Relaxed structures from a DFT study of a vacancy of Sn in free-standing monolayer 1T-SnSe2

They can include metastable forms and reference structures, such as a clean host or a free molecule. Learned potentials proposed many of the starting structures, and made any amorphous part.

A slab (Se72Sn35, charge -1, net moment 1 μB), relaxed in r2SCAN+rVV10:
107
Lattice="22.8928 0 0 -11.4464 19.8258 0 0 0 19" pbc="T T F"
Se 2.101 1.293 7.395
Se 5.813 1.09 7.657
Se 3.83 4.5 7.723
Se 9.594 1.093 7.838
Se -0.109 4.444 7.762
Se 7.653 4.429 7.799
Se 1.894 7.761 7.838
Se -7.688 17.483 7.752
Se -3.781 17.593 7.803
Se 11.471 4.405 7.897
Se -1.935 7.731 7.887
Se 9.544 7.741 7.913
Se 13.357 7.713 7.927
Se 17.163 7.703 7.925
Se 5.751 7.787 7.871
Se -3.819 11.013 7.913
Se 0.004 11.039 7.917
Se 15.254 11.001 7.922
Se -5.73 14.278 7.881
Se -1.89 14.308 7.904
Se 13.307 14.259 7.94
Se 0.044 17.614 7.926
Se 13.408 1.082 7.971
Se 15.281 4.378 7.97
Se 19.043 4.384 7.962
Se 11.426 11.047 7.988
Se 3.832 11.064 7.953
Se 7.661 11.11 8.006
Se 1.94 14.335 7.986
Se 17.261 1.049 8.119
Se 20.969 1.023 8.145
Se 5.754 14.378 8.089
Se 3.882 17.61 8.059
Se 9.589 14.511 8.188
Se 7.726 17.625 8.236
Se 11.575 18.134 8.556
Sn 3.7 0.058 9.006
Sn 1.842 3.207 9.154
Sn 7.588 0.011 9.337
Sn 5.676 3.291 9.272
Sn 9.519 3.298 9.408
Sn 0.007 6.577 9.397
Sn 3.802 6.591 9.38
Sn 7.609 6.598 9.43
Sn -5.713 16.544 9.363
Sn 11.436 0.005 9.483
Sn -1.891 3.273 9.5
Sn 13.355 3.297 9.52
Sn -3.808 6.592 9.496
Sn 11.437 6.6 9.481
Sn 15.264 6.593 9.51
Sn -5.716 9.897 9.494
Sn -1.898 9.902 9.481
Sn 1.91 9.907 9.477
Sn 5.722 9.923 9.516
Sn 9.528 9.91 9.546
Sn 13.346 9.904 9.513
Sn -7.616 13.187 9.494
Sn -3.807 13.218 9.475
Sn 0.009 13.22 9.514
Sn 13.425 16.393 9.495
Sn -1.903 16.528 9.45
Sn 15.281 0.002 9.621
Sn 17.191 3.281 9.6
Sn 3.828 13.229 9.591
Sn 11.419 13.218 9.627
Sn 1.925 16.533 9.57
Sn 7.64 13.257 9.661
Sn 5.755 16.553 9.731
Sn 19.192 0.007 9.848
Sn 9.543 16.648 9.993
Se -10.044 18.866 10.444
Se 3.764 2.12 10.765
Se -5.918 18.773 10.807
Se 0.073 2.178 10.857
Se 7.562 2.203 10.912
Se 1.904 5.402 10.881
Se 5.699 5.442 10.943
Se 11.393 2.212 11.046
Se -1.876 5.527 11.034
Se 9.507 5.487 11.012
Se 0.01 8.78 11.025
Se 3.802 8.754 11.028
Se -7.559 15.428 11.049
Se -3.838 15.451 11.004
Se -2.009 18.743 10.991
Se 13.329 5.516 11.078
Se 17.162 5.542 11.107
Se -3.81 8.813 11.065
Se 7.615 8.768 11.072
Se 11.446 8.79 11.088
Se 15.263 8.813 11.076
Se -5.711 12.115 11.066
Se -1.916 12.113 11.064
Se 1.891 12.092 11.101
Se 13.391 12.1 11.107
Se -0.034 15.428 11.084
Se 1.824 18.738 11.129
Se 15.222 2.24 11.16
Se 19.096 2.316 11.238
Se 5.7 12.062 11.162
Se 9.547 12.069 11.192
Se 3.78 15.41 11.202
Se 11.595 15.397 11.24
Se 7.594 15.333 11.343
Se 5.632 18.758 11.279
Se 9.275 18.649 11.605

A slab (Se72Sn35, charge -1, net moment 1 μB), relaxed in r2SCAN+rVV10:
107
Lattice="22.8928 0 0 -11.4464 19.8258 0 0 0 19" pbc="T T F"
Se 2.1 1.208 7.277
Se 5.815 1.061 7.625
Se 3.827 4.502 7.624
Se -0.182 4.483 7.71
Se -7.654 17.424 7.714
Se 9.606 1.087 7.843
Se 7.65 4.416 7.783
Se 1.902 7.765 7.785
Se 5.744 7.774 7.845
Se -3.77 17.589 7.786
Se 11.452 4.401 7.916
Se 18.939 4.455 7.938
Se -1.962 7.749 7.869
Se 9.537 7.717 7.917
Se 13.338 7.701 7.945
Se 17.133 7.707 7.923
Se -3.807 11.018 7.899
Se 15.241 10.984 7.924
Se 0.005 11.055 7.887
Se 3.863 11.085 7.93
Se 13.327 14.178 7.944
Se -5.716 14.251 7.871
Se -1.869 14.3 7.887
Se 0.086 17.628 7.928
Se 13.452 1.078 8.005
Se 15.27 4.379 8.002
Se 11.428 11.034 8.004
Se 7.659 11.109 8.008
Se 1.973 14.355 7.977
Se 5.8 14.407 8.1
Se 3.931 17.644 8.098
Se 17.374 1.058 8.223
Se 9.603 14.516 8.225
Se 7.815 17.73 8.337
Se 21.386 1.073 8.57
Se 11.617 17.984 8.573
Sn 1.845 3.197 8.938
Sn -7.75 19.823 8.94
Sn 5.656 3.264 9.227
Sn 0.016 6.634 9.344
Sn 3.787 6.576 9.324
Sn -5.691 16.521 9.346
Sn -3.855 19.816 9.324
Sn 9.497 3.285 9.415
Sn 7.594 6.581 9.416
Sn 1.924 9.931 9.442
Sn -1.882 16.525 9.44
Sn 11.446 -0.001 9.497
Sn 20.853 3.527 9.495
Sn 11.415 6.59 9.502
Sn 15.236 6.605 9.533
Sn -3.854 6.673 9.498
Sn -5.724 9.912 9.498
Sn -1.893 9.932 9.463
Sn 5.722 9.912 9.5
Sn 13.339 9.892 9.534
Sn -7.593 13.15 9.5
Sn -3.791 13.218 9.463
Sn 0.03 13.233 9.494
Sn -9.407 16.296 9.506
Sn 13.328 3.299 9.555
Sn 9.521 9.892 9.557
Sn 3.851 13.242 9.582
Sn 1.948 16.539 9.581
Sn 15.301 0.008 9.673
Sn 17.137 3.303 9.652
Sn 7.657 13.247 9.676
Sn 11.429 13.189 9.656
Sn 5.79 16.559 9.772
Sn 19.196 0 10.062
Sn 9.6 16.625 10.06
Se -0.168 1.841 10.429
Se -9.94 18.751 10.432
Se 3.63 2.095 10.662
Se 1.842 5.308 10.774
Se -5.927 18.766 10.777
Se 7.516 2.18 10.899
Se 5.645 5.416 10.899
Se 9.473 5.468 11.02
Se 3.785 8.714 10.991
Se 0.016 8.79 10.994
Se -3.823 15.444 10.995
Se -2.005 18.746 10.99
Se 11.36 2.197 11.067
Se 13.314 5.524 11.109
Se -1.882 5.647 11.056
Se 17.162 5.573 11.126
Se 7.582 8.738 11.069
Se -3.795 8.839 11.072
Se 11.441 8.767 11.11
Se 15.253 8.805 11.097
Se -5.687 12.116 11.074
Se -1.892 12.123 11.051
Se 1.907 12.107 11.081
Se 13.408 12.074 11.129
Se -7.492 15.367 11.062
Se -0.006 15.423 11.08
Se 15.215 2.235 11.212
Se 5.7 12.049 11.155
Se 9.543 12.058 11.214
Se 3.794 15.408 11.214
Se 1.839 18.737 11.153
Se 19.1 2.4 11.286
Se 11.627 15.339 11.29
Se 7.618 15.322 11.375
Se 5.63 18.763 11.375
Se 9.346 18.614 11.723

A slab (Se72Sn35, charge -1, net moment 3 μB), relaxed in r2SCAN+rVV10:
107
Lattice="22.8928 0 0 -11.4464 19.8258 0 0 0 19" pbc="T T F"
Se 2.044 1.324 7.535
Se 5.761 1.101 7.724
Se 9.549 1.096 7.837
Se -0.05 4.445 7.838
Se 7.641 4.43 7.846
Se 3.823 4.488 7.824
Se -7.665 17.521 7.792
Se -3.807 17.611 7.822
Se 13.38 1.079 7.895
Se 11.445 4.413 7.873
Se 15.287 4.393 7.9
Se 19.079 4.39 7.92
Se -1.906 7.719 7.915
Se 1.909 7.728 7.909
Se 9.535 7.72 7.916
Se 13.353 7.71 7.9
Se 17.185 7.689 7.901
Se 5.737 7.758 7.92
Se -3.795 11.011 7.916
Se 0.005 11.023 7.933
Se 15.255 11.005 7.906
Se 13.328 14.246 7.918
Se -5.727 14.283 7.891
Se -1.892 14.29 7.899
Se 1.934 14.313 7.947
Se 0.034 17.615 7.886
Se 17.24 1.061 7.987
Se 20.932 1.061 7.999
Se 3.842 11.039 7.96
Se 11.439 11.043 7.959
Se 7.65 11.092 7.987
Se 5.763 14.34 8.023
Se 3.867 17.605 7.962
Se 9.596 14.494 8.122
Se 7.744 17.618 8.115
Se 11.603 18.169 8.53
Sn 3.7 0.042 9.123
Sn 1.871 3.255 9.31
Sn 7.587 0.001 9.374
Sn 5.693 3.292 9.368
Sn 9.526 3.297 9.421
Sn -5.706 16.532 9.398
Sn -1.902 16.52 9.445
Sn -0.016 19.824 9.445
Sn 15.267 -0.002 9.512
Sn -1.876 3.253 9.489
Sn 13.357 3.299 9.46
Sn 17.189 3.287 9.507
Sn -3.802 6.587 9.488
Sn 0.006 6.588 9.472
Sn 3.815 6.607 9.47
Sn 7.622 6.599 9.475
Sn 11.443 6.599 9.468
Sn 15.269 6.594 9.468
Sn -5.709 9.89 9.486
Sn -1.898 9.901 9.505
Sn 1.913 9.91 9.515
Sn 5.734 9.927 9.534
Sn 9.538 9.907 9.534
Sn 13.354 9.898 9.492
Sn -7.606 13.173 9.489
Sn -3.802 13.211 9.482
Sn 0.01 13.217 9.507
Sn -9.451 16.37 9.496
Sn 1.922 16.525 9.503
Sn 3.829 13.225 9.557
Sn 11.429 13.207 9.588
Sn 7.652 13.256 9.612
Sn 5.749 16.541 9.618
Sn 19.146 0.003 9.685
Sn 9.556 16.643 9.881
Se -10.082 18.861 10.471
Se 3.765 2.11 10.878
Se -5.898 18.761 10.87
Se 0.062 2.228 10.981
Se 7.595 2.181 10.96
Se 11.413 2.194 11.016
Se 1.909 5.435 10.998
Se 5.714 5.457 11.02
Se 9.532 5.482 11.03
Se 13.346 5.508 11.041
Se -3.835 15.439 11.021
Se -1.982 18.746 10.995
Se 15.247 2.213 11.069
Se 19.072 2.27 11.144
Se -1.893 5.5 11.058
Se 17.163 5.512 11.061
Se -3.804 8.789 11.072
Se -0.001 8.788 11.075
Se 3.822 8.781 11.084
Se 7.621 8.779 11.092
Se 11.466 8.782 11.077
Se 15.257 8.792 11.057
Se -5.71 12.116 11.069
Se -1.907 12.118 11.073
Se 1.901 12.122 11.103
Se 5.72 12.102 11.144
Se 13.389 12.098 11.089
Se -7.553 15.403 11.067
Se -0.006 15.428 11.061
Se 3.787 15.423 11.134
Se 1.859 18.736 11.059
Se 9.545 12.099 11.162
Se 11.553 15.396 11.201
Se 5.644 18.759 11.162
Se 7.607 15.38 11.266
Se 9.273 18.713 11.465

A slab (Se72Sn35, charge -2), relaxed in r2SCAN+rVV10:
107
Lattice="22.8928 0 0 -11.4464 19.8258 0 0 0 19" pbc="T T F"
Se 2.088 1.31 7.493
Se 5.797 1.091 7.721
Se -0.063 4.43 7.798
Se 3.815 4.473 7.809
Se -7.667 17.49 7.778
Se -3.785 17.599 7.822
Se 9.568 1.098 7.87
Se 7.645 4.421 7.856
Se 11.462 4.404 7.932
Se -1.919 7.723 7.887
Se 9.545 7.73 7.947
Se 17.161 7.701 7.937
Se 1.894 7.752 7.851
Se 5.757 7.775 7.899
Se -3.818 11.005 7.907
Se 0.005 11.033 7.9
Se 15.257 10.992 7.937
Se 3.836 11.055 7.932
Se 13.326 14.247 7.945
Se -5.726 14.275 7.887
Se -1.894 14.307 7.889
Se 1.934 14.331 7.947
Se 0.031 17.62 7.912
Se 13.362 1.09 7.965
Se 20.826 1.087 7.955
Se 15.273 4.382 7.975
Se 19.067 4.389 7.97
Se 13.357 7.705 7.957
Se 11.436 11.031 8.001
Se 7.672 11.098 7.999
Se 5.756 14.366 8.037
Se 3.865 17.607 8.002
Se 17.182 1.05 8.059
Se 7.736 17.593 8.141
Se 9.609 14.492 8.151
Se 11.61 18.11 8.534
Sn 3.684 0.056 9.073
Sn 1.812 3.195 9.305
Sn 5.664 3.29 9.347
Sn 7.578 0.009 9.378
Sn 0.004 6.549 9.427
Sn 3.797 6.597 9.418
Sn -5.712 16.537 9.383
Sn -1.901 16.523 9.443
Sn 11.429 0.007 9.488
Sn -1.826 3.162 9.498
Sn 9.518 3.296 9.454
Sn 13.365 3.293 9.536
Sn -3.789 6.56 9.499
Sn 7.607 6.595 9.475
Sn 11.441 6.596 9.517
Sn 15.279 6.581 9.529
Sn -5.706 9.881 9.5
Sn -1.893 9.884 9.47
Sn 1.911 9.898 9.465
Sn 5.725 9.931 9.513
Sn 13.355 9.895 9.536
Sn -7.609 13.178 9.503
Sn -3.801 13.207 9.466
Sn 0.013 13.214 9.484
Sn 3.833 13.231 9.548
Sn -9.461 16.389 9.504
Sn 1.931 16.534 9.526
Sn 15.278 0.009 9.582
Sn 17.218 3.269 9.57
Sn 9.533 9.909 9.56
Sn 11.426 13.216 9.622
Sn 7.648 13.268 9.625
Sn 19.218 0.027 9.691
Sn 5.765 16.566 9.654
Sn 9.558 16.665 9.926
Se -10.039 18.82 10.474
Se 3.788 2.098 10.858
Se 1.941 5.47 10.94
Se -5.911 18.75 10.852
Se 7.573 2.197 10.966
Se 0.09 2.31 11.031
Se -1.886 5.504 11.027
Se 5.709 5.456 10.998
Se 0.013 8.79 11.024
Se 3.819 8.795 11.035
Se -1.906 12.109 11.045
Se -3.825 15.437 11.003
Se -2.001 18.73 11.004
Se 11.401 2.205 11.07
Se 15.232 2.236 11.149
Se 9.514 5.49 11.055
Se 13.334 5.512 11.1
Se 17.163 5.521 11.112
Se -3.803 8.81 11.061
Se 7.617 8.783 11.09
Se 11.448 8.794 11.114
Se 15.27 8.808 11.094
Se -5.7 12.105 11.065
Se 1.9 12.1 11.069
Se 5.709 12.087 11.132
Se 13.392 12.096 11.117
Se -7.551 15.404 11.061
Se -0.021 15.423 11.055
Se 3.794 15.416 11.145
Se 1.833 18.727 11.102
Se 19.088 2.269 11.199
Se 9.543 12.077 11.181
Se 11.578 15.385 11.226
Se 5.664 18.758 11.191
Se 7.603 15.352 11.281
Se 9.263 18.675 11.507

A slab (Se72Sn35, charge -2, net moment 2 μB), relaxed in r2SCAN+rVV10:
107
Lattice="22.8928 0 0 -11.4464 19.8258 0 0 0 19" pbc="T T F"
Se 1.973 1.139 7.877
Se 5.712 1.088 7.933
Se 9.538 1.093 7.925
Se 13.356 1.094 7.928
Se 17.182 1.089 7.938
Se 20.92 1.138 7.882
Se 0 4.417 7.902
Se 3.798 4.402 7.933
Se 7.621 4.4 7.923
Se 11.447 4.4 7.923
Se 15.272 4.4 7.928
Se 19.094 4.402 7.937
Se -1.9 7.719 7.925
Se 1.899 7.72 7.923
Se 5.716 7.714 7.925
Se 9.535 7.713 7.922
Se 13.359 7.712 7.924
Se 17.177 7.712 7.928
Se -3.81 11.017 7.93
Se 0 11.02 7.933
Se 3.811 11.019 7.931
Se 7.626 11.02 7.927
Se 11.447 11.026 7.926
Se 15.268 11.018 7.926
Se -5.711 14.321 7.923
Se -1.902 14.316 7.933
Se 1.905 14.317 7.935
Se 5.712 14.322 7.928
Se 9.534 14.336 7.937
Se 13.36 14.336 7.935
Se 11.446 17.544 7.881
Se -7.622 17.617 7.902
Se -3.81 17.611 7.923
Se 0.002 17.617 7.931
Se 3.813 17.612 7.928
Se 7.622 17.618 7.907
Sn 3.693 0 9.498
Sn 7.598 -0.001 9.497
Sn 11.447 0 9.5
Sn 15.295 0 9.502
Sn 19.201 0 9.503
Sn -1.846 3.199 9.501
Sn 1.847 3.199 9.498
Sn 5.683 3.281 9.497
Sn 9.526 3.299 9.494
Sn 13.367 3.299 9.497
Sn 17.211 3.281 9.504
Sn -3.798 6.581 9.501
Sn 0 6.563 9.497
Sn 3.799 6.581 9.497
Sn 7.62 6.6 9.493
Sn 11.446 6.608 9.491
Sn 15.273 6.6 9.498
Sn -5.723 9.913 9.5
Sn -1.906 9.9 9.504
Sn 1.906 9.9 9.503
Sn 5.723 9.913 9.499
Sn 9.541 9.926 9.495
Sn 13.353 9.926 9.496
Sn -7.647 13.245 9.498
Sn -3.826 13.225 9.503
Sn 0.001 13.217 9.509
Sn 3.827 13.226 9.506
Sn 7.648 13.245 9.501
Sn 11.447 13.263 9.501
Sn -5.763 16.545 9.496
Sn -1.92 16.527 9.503
Sn 1.921 16.527 9.506
Sn 5.764 16.545 9.502
Sn -9.598 16.627 9.502
Sn 9.599 16.627 9.504
Se 3.825 2.208 11.093
Se 7.633 2.214 11.071
Se 11.445 2.209 11.069
Se 15.259 2.215 11.077
Se 19.07 2.208 11.098
Se 0.002 2.287 11.121
Se -1.913 5.492 11.064
Se 1.915 5.492 11.062
Se 5.734 5.504 11.071
Se 9.542 5.509 11.065
Se 13.349 5.51 11.068
Se 17.159 5.505 11.076
Se -3.821 8.808 11.073
Se 0 8.8 11.073
Se 3.822 8.807 11.072
Se 7.637 8.808 11.067
Se 11.447 8.806 11.066
Se 15.257 8.809 11.07
Se -5.73 12.114 11.072
Se -1.912 12.113 11.077
Se 1.912 12.113 11.078
Se 5.731 12.112 11.074
Se 9.548 12.107 11.074
Se 13.347 12.107 11.074
Se -7.646 15.422 11.063
Se -3.825 15.425 11.072
Se 0 15.425 11.078
Se 3.826 15.425 11.077
Se 7.648 15.421 11.067
Se 11.448 15.409 11.097
Se -9.471 18.687 11.118
Se -5.733 18.737 11.061
Se -1.909 18.732 11.072
Se 1.908 18.732 11.075
Se 5.734 18.738 11.067
Se 9.47 18.684 11.123

A slab (Se72Sn35), relaxed in r2SCAN+rVV10:
107
Lattice="22.8928 0 0 -11.4464 19.8258 0 0 0 19" pbc="T T F"
Se 3.961 4.491 7.81
Se 18.931 4.49 7.814
Se 11.446 17.332 7.801
Se -0.002 4.372 7.878
Se -1.925 7.723 7.941
Se 1.923 7.723 7.94
Se 1.836 1.09 8.029
Se 5.728 1.099 7.984
Se 9.544 1.094 8.041
Se 13.35 1.094 8.043
Se 17.165 1.098 7.99
Se 21.053 1.09 8.031
Se 7.673 4.405 7.996
Se 11.447 4.399 8.034
Se 15.22 4.405 7.999
Se 5.753 7.739 7.977
Se 9.55 7.71 8.015
Se 13.343 7.71 8.015
Se 17.139 7.738 7.979
Se -3.82 11.017 8.016
Se 0 11.018 8.009
Se 3.819 11.018 8.017
Se 7.623 10.995 8.011
Se 11.446 10.997 8.004
Se 15.269 10.994 8.01
Se -5.71 14.312 8.009
Se -1.903 14.316 8.036
Se 1.903 14.317 8.037
Se 5.71 14.313 8.012
Se 9.502 14.269 7.976
Se 13.389 14.269 7.975
Se -7.616 17.647 7.963
Se -3.811 17.614 8.026
Se 0.001 17.618 8.05
Se 3.811 17.615 8.03
Se 7.615 17.648 7.968
Sn 2.114 3.358 9.212
Sn 20.777 3.357 9.214
Sn 3.76 0.003 9.528
Sn 19.131 0.003 9.534
Sn 5.771 3.288 9.538
Sn 17.121 3.288 9.543
Sn -0.001 6.601 9.462
Sn 3.845 6.631 9.5
Sn 19.047 6.631 9.502
Sn 9.612 16.531 9.469
Sn 13.281 16.531 9.467
Sn 9.549 3.296 9.61
Sn 13.343 3.297 9.612
Sn 7.645 6.613 9.572
Sn 11.446 6.609 9.605
Sn 15.247 6.613 9.575
Sn -1.909 9.916 9.569
Sn 1.908 9.916 9.569
Sn 5.737 9.922 9.587
Sn 9.539 9.92 9.593
Sn 13.353 9.92 9.593
Sn 17.155 9.921 9.586
Sn -3.825 13.227 9.6
Sn 0 13.222 9.612
Sn 3.824 13.227 9.602
Sn 7.648 13.223 9.582
Sn 11.446 13.218 9.555
Sn 15.244 13.223 9.58
Sn -5.754 16.526 9.573
Sn -1.916 16.52 9.621
Sn 1.915 16.52 9.623
Sn 5.753 16.526 9.578
Sn -3.833 19.817 9.595
Sn 0 19.816 9.625
Sn 3.832 19.817 9.6
Se -0.001 0.072 9.988
Se -1.874 5.373 10.978
Se 1.873 5.372 10.977
Se 3.748 2.252 11.051
Se 19.145 2.252 11.056
Se 5.699 5.492 11.101
Se 17.193 5.493 11.105
Se 0 8.749 11.112
Se -3.796 8.768 11.136
Se 3.796 8.767 11.135
Se 11.447 15.384 11.115
Se -7.668 15.462 11.119
Se 7.669 15.462 11.122
Se -5.785 18.747 11.144
Se 5.784 18.747 11.149
Se 7.615 2.207 11.171
Se 11.445 2.2 11.199
Se 15.277 2.207 11.175
Se 9.528 5.504 11.175
Se 13.364 5.504 11.177
Se 7.622 8.794 11.165
Se 11.446 8.806 11.172
Se 15.27 8.795 11.166
Se -5.731 12.114 11.167
Se -1.911 12.097 11.171
Se 1.909 12.097 11.172
Se 5.73 12.113 11.169
Se 9.55 12.103 11.163
Se 13.343 12.104 11.162
Se -3.837 15.427 11.176
Se -0.001 15.418 11.196
Se 3.836 15.427 11.179
Se -9.603 18.706 11.158
Se -1.927 18.729 11.193
Se 1.925 18.729 11.196
Se 9.605 18.706 11.161

A slab (Se72Sn35), relaxed in HSE06:
107
Lattice="22.9362 0 0 -11.4681 19.8634 0 0 0 19" pbc="T T F"
Se 3.997 4.521 7.806
Se 18.94 4.521 7.806
Se 11.468 17.335 7.82
Se 0 4.391 7.865
Se -1.933 7.747 7.944
Se 1.933 7.747 7.944
Se 1.861 1.115 8.049
Se 5.758 1.107 8
Se 17.178 1.107 8
Se 21.076 1.115 8.049
Se 7.694 4.417 8.015
Se 15.242 4.417 8.014
Se 9.569 7.725 8.033
Se 13.366 7.725 8.032
Se 5.771 7.76 7.989
Se 17.165 7.76 7.988
Se -3.828 11.044 8.032
Se 0 11.046 8.023
Se 3.828 11.044 8.033
Se 7.637 11.016 8.027
Se 11.468 11.014 8.02
Se 15.298 11.016 8.027
Se -5.722 14.343 8.03
Se 5.722 14.343 8.03
Se 9.513 14.279 7.991
Se 13.423 14.279 7.991
Se -7.636 17.687 7.988
Se 7.636 17.687 7.988
Se 9.566 1.097 8.065
Se 13.37 1.097 8.064
Se 11.468 4.41 8.053
Se -1.906 14.349 8.058
Se 1.906 14.349 8.058
Se -3.818 17.652 8.052
Se 0 17.654 8.077
Se 3.818 17.652 8.052
Sn 2.144 3.384 9.174
Sn 20.792 3.383 9.175
Sn 0 6.609 9.434
Sn 3.769 0.025 9.518
Sn 19.168 0.025 9.518
Sn 5.793 3.298 9.542
Sn 17.144 3.298 9.541
Sn 3.858 6.651 9.491
Sn 19.078 6.652 9.49
Sn 9.635 16.548 9.47
Sn 13.301 16.548 9.47
Sn 9.57 3.306 9.618
Sn 13.366 3.306 9.617
Sn 7.662 6.629 9.577
Sn 11.468 6.624 9.611
Sn 15.274 6.629 9.576
Sn -1.912 9.937 9.565
Sn 1.912 9.937 9.565
Sn 5.749 9.942 9.588
Sn 9.557 9.938 9.597
Sn 13.379 9.938 9.596
Sn 17.187 9.942 9.587
Sn 0 13.249 9.618
Sn 7.662 13.243 9.585
Sn 11.468 13.235 9.555
Sn 15.274 13.243 9.584
Sn -3.832 13.255 9.605
Sn 3.832 13.255 9.605
Sn -5.769 16.562 9.579
Sn -1.92 16.553 9.632
Sn 1.92 16.553 9.632
Sn 5.769 16.562 9.579
Sn -3.838 19.86 9.603
Sn 0 19.857 9.636
Sn 3.838 19.86 9.602
Se 0 0.005 10.102
Se -1.88 5.376 10.937
Se 1.879 5.376 10.937
Se 3.772 2.272 11.032
Se 19.164 2.272 11.032
Se 5.708 5.509 11.086
Se 17.227 5.509 11.085
Se -3.803 8.785 11.117
Se 0 8.757 11.084
Se 3.803 8.785 11.118
Se 11.468 15.393 11.109
Se -7.686 15.488 11.107
Se 7.686 15.489 11.108
Se -5.808 18.791 11.131
Se 5.808 18.791 11.131
Se 7.635 2.216 11.165
Se 11.468 2.208 11.194
Se 15.301 2.216 11.164
Se 9.547 5.518 11.167
Se 13.389 5.518 11.167
Se 7.637 8.812 11.155
Se 11.468 8.823 11.162
Se 15.299 8.812 11.154
Se -5.741 12.137 11.157
Se -1.914 12.118 11.159
Se 1.913 12.118 11.159
Se 5.741 12.137 11.157
Se 9.565 12.121 11.152
Se 13.371 12.121 11.152
Se 0 15.448 11.191
Se -3.847 15.459 11.169
Se 3.847 15.459 11.169
Se -9.63 18.715 11.176
Se 9.63 18.716 11.176
Se -1.933 18.767 11.189
Se 1.933 18.767 11.189

A slab (Se72Sn35, charge +2), relaxed in HSE06:
107
Lattice="22.9362 0 0 -11.4681 19.8634 0 0 0 19" pbc="T T F"
Se 2.168 1.254 7.265
Se 5.931 1.126 7.587
Se 3.938 4.576 7.588
Se -0.209 4.416 7.825
Se 7.731 4.466 7.792
Se 1.907 7.779 7.823
Se -7.749 17.477 7.824
Se -3.779 17.629 7.823
Se 9.666 1.11 7.868
Se 5.792 7.819 7.867
Se 11.535 4.426 7.958
Se -1.964 7.718 7.982
Se 13.399 7.738 8.009
Se 17.196 7.714 8.014
Se 9.599 7.779 7.958
Se -3.837 11.029 7.997
Se -0.015 11.05 7.96
Se 15.277 11.038 8.013
Se 3.847 11.088 7.98
Se -5.768 14.306 7.981
Se -1.908 14.329 7.96
Se 1.938 14.364 8.042
Se 0.056 17.654 7.981
Se 13.484 1.092 8.065
Se 15.341 4.375 8.078
Se 19.085 4.361 8.078
Se 7.686 11.135 8.063
Se 11.458 11.101 8.076
Se 13.318 14.351 8.076
Se 5.764 14.411 8.183
Se 3.892 17.653 8.184
Se 17.392 1.007 8.335
Se 9.566 14.562 8.333
Se 7.702 17.692 8.43
Se 11.438 18.459 8.546
Se 21.7 0.675 8.551
Sn 3.849 0.097 8.857
Sn 2.007 3.287 8.86
Sn 5.761 3.328 9.207
Sn 7.662 0.021 9.326
Sn 3.848 6.628 9.326
Sn 9.566 3.319 9.433
Sn 7.655 6.628 9.432
Sn 0.06 6.668 9.401
Sn -5.665 16.585 9.4
Sn 11.462 0.006 9.536
Sn 11.466 6.622 9.537
Sn -1.898 9.949 9.546
Sn 1.925 9.947 9.481
Sn 5.735 9.927 9.535
Sn -3.803 13.248 9.546
Sn -1.893 16.56 9.481
Sn 13.369 3.311 9.602
Sn 15.279 6.618 9.595
Sn -3.856 6.687 9.605
Sn -5.732 9.935 9.576
Sn 9.55 9.926 9.601
Sn 13.369 9.926 9.594
Sn -7.606 13.183 9.604
Sn 0.003 13.246 9.551
Sn 3.807 13.231 9.636
Sn 1.891 16.548 9.636
Sn 17.17 3.282 9.73
Sn -1.986 3.624 9.72
Sn 7.615 13.224 9.746
Sn 11.426 13.232 9.727
Sn -9.324 16.334 9.719
Sn 3.789 19.849 9.748
Sn 5.669 16.517 9.856
Sn 9.393 16.561 10.188
Sn 7.567 19.721 10.191
Se -0.201 1.697 10.361
Se -10.099 18.843 10.359
Se 3.711 2.144 10.605
Se 1.894 5.295 10.754
Se -5.938 18.859 10.753
Se 7.556 2.213 10.884
Se 5.693 5.44 10.884
Se 9.52 5.499 11.031
Se 3.787 8.724 11.008
Se 0.042 8.797 11.045
Se -3.831 15.504 11.044
Se -2.021 18.784 11.009
Se 11.405 2.215 11.09
Se 13.364 5.528 11.144
Se 7.619 8.773 11.089
Se 11.468 8.813 11.143
Se 15.303 8.838 11.145
Se -1.909 12.142 11.117
Se 1.88 12.093 11.125
Se -0.057 15.447 11.125
Se 17.226 5.553 11.19
Se -1.822 5.664 11.212
Se -3.805 8.859 11.151
Se 5.672 12.04 11.202
Se -5.701 12.142 11.151
Se 13.42 12.145 11.188
Se -7.476 15.456 11.211
Se 1.792 18.758 11.203
Se 15.243 2.227 11.266
Se 19.209 2.312 11.297
Se 9.548 12.091 11.264
Se 3.722 15.393 11.281
Se 11.604 15.482 11.295
Se 7.499 15.286 11.485
Se 5.516 18.717 11.487
Se 9.322 18.626 11.735
